Relaxed crystal structures

Li2IrP (P63/mmc), relaxed in r2SCAN:
{"group": "P6_3/mmc", "cell": {"a": 3.946, "c": 8.362}, "sites": [["Li", "4f", "1/3", "2/3", 0.5762], ["Ir", "2b", 0, 0, 0.25], ["P", "2c", "1/3", "2/3", 0.25]]}

Na2IrP (P4/nmm), relaxed in r2SCAN:
{"group": "P4/nmm", "origin": 1, "cell": {"a": 3.936, "c": 12.073}, "sites": [["Ir", "2a", 0, 0, 0], ["P", "2c", 0, 0.5, 0.109], ["Na", "2c", 0, 0.5, 0.7903], ["Na", "2c", 0, 0.5, 0.4015]]}

Na2CoP (P4/nmm), relaxed in r2SCAN:
{"group": "P4/nmm", "origin": 1, "cell": {"a": 3.643, "c": 13.475}, "sites": [["Co", "2a", 0, 0, 0], ["P", "2c", 0, 0.5, 0.091], ["Na", "2c", 0, 0.5, 0.8071], ["Na", "2c", 0, 0.5, 0.3979]]}

Na2RhP (P4/nmm), relaxed in r2SCAN:
{"group": "P4/nmm", "origin": 1, "cell": {"a": 3.9, "c": 12.266}, "sites": [["Rh", "2a", 0, 0, 0], ["P", "2c", 0, 0.5, 0.1077], ["Na", "2c", 0, 0.5, 0.794], ["Na", "2c", 0, 0.5, 0.3985]]}

Ba2RuP (P4/nmm), relaxed in r2SCAN:
{"group": "P4/nmm", "origin": 1, "cell": {"a": 4.087, "c": 17.172}, "sites": [["Ru", "2a", 0, 0, 0], ["P", "2c", 0, 0.5, 0.066], ["Ba", "2c", 0, 0.5, 0.8362], ["Ba", "2c", 0, 0.5, 0.3946]]}

Na2RuP (P4/nmm), relaxed in r2SCAN:
{"group": "P4/nmm", "origin": 1, "cell": {"a": 4.02, "c": 11.014}, "sites": [["Ru", "2a", 0, 0, 0], ["P", "2c", 0, 0.5, 0.1069], ["Na", "2c", 0, 0.5, 0.7885], ["Na", "2c", 0, 0.5, 0.3999]]}

Na2FeP (P4/nmm), relaxed in r2SCAN:
{"group": "P4/nmm", "origin": 1, "cell": {"a": 3.918, "c": 11.251}, "sites": [["Fe", "2a", 0, 0, 0], ["P", "2c", 0, 0.5, 0.1139], ["Na", "2c", 0, 0.5, 0.7916], ["Na", "2c", 0, 0.5, 0.3981]]}

Sr2RuP (P4/nmm), relaxed in r2SCAN:
{"group": "P4/nmm", "origin": 1, "cell": {"a": 4.036, "c": 15.716}, "sites": [["Ru", "2a", 0, 0, 0], ["P", "2c", 0, 0.5, 0.0742], ["Sr", "2c", 0, 0.5, 0.8304], ["Sr", "2c", 0, 0.5, 0.393]]}

Na2BeP (P4/nmm), relaxed in r2SCAN:
{"group": "P4/nmm", "origin": 1, "cell": {"a": 3.784, "c": 11.424}, "sites": [["Be", "2a", 0, 0, 0], ["P", "2c", 0, 0.5, 0.1094], ["Na", "2c", 0, 0.5, 0.7966], ["Na", "2c", 0, 0.5, 0.4002]]}

Na2NiP (P4/nmm), relaxed in r2SCAN:
{"group": "P4/nmm", "origin": 1, "cell": {"a": 3.856, "c": 11.561}, "sites": [["Ni", "2a", 0, 0, 0], ["P", "2c", 0, 0.5, 0.1008], ["Na", "2c", 0, 0.5, 0.8033], ["Na", "2c", 0, 0.5, 0.3893]]}

Li2PtP (P63/mmc), relaxed in r2SCAN:
{"group": "P6_3/mmc", "cell": {"a": 4.009, "c": 8.483}, "sites": [["Li", "4f", "1/3", "2/3", 0.5841], ["P", "2b", 0, 0, 0.25], ["Pt", "2c", "1/3", "2/3", 0.25]]}

Na2PtP (P63/mmc), relaxed in r2SCAN:
{"group": "P6_3/mmc", "cell": {"a": 4.17, "c": 9.956}, "sites": [["Na", "4f", "1/3", "2/3", 0.5819], ["Pt", "2b", 0, 0, 0.25], ["P", "2c", "1/3", "2/3", 0.25]]}

Na2PdP (P63/mmc), relaxed in r2SCAN:
{"group": "P6_3/mmc", "cell": {"a": 4.199, "c": 10.249}, "sites": [["Na", "4f", "1/3", "2/3", 0.5896], ["P", "2b", 0, 0, 0.25], ["Pd", "2c", "1/3", "2/3", 0.25]]}

Na2PdP (R3m), relaxed in PBEsol:
{"group": "R3m", "cell": {"a": 4.171, "c": 15.267}, "sites": [["Pd", "3a", 0, 0, 0], ["P", "3a", 0, 0, 0.3364], ["Na", "3a", 0, 0, 0.5587], ["Na", "3a", 0, 0, 0.7765]]}

Na2PdP (R3m), relaxed in r2SCAN:
{"group": "R3m", "cell": {"a": 4.212, "c": 14.988}, "sites": [["Pd", "3a", 0, 0, 0], ["P", "3a", 0, 0, 0.3372], ["Na", "3a", 0, 0, 0.5584], ["Na", "3a", 0, 0, 0.7773]]}
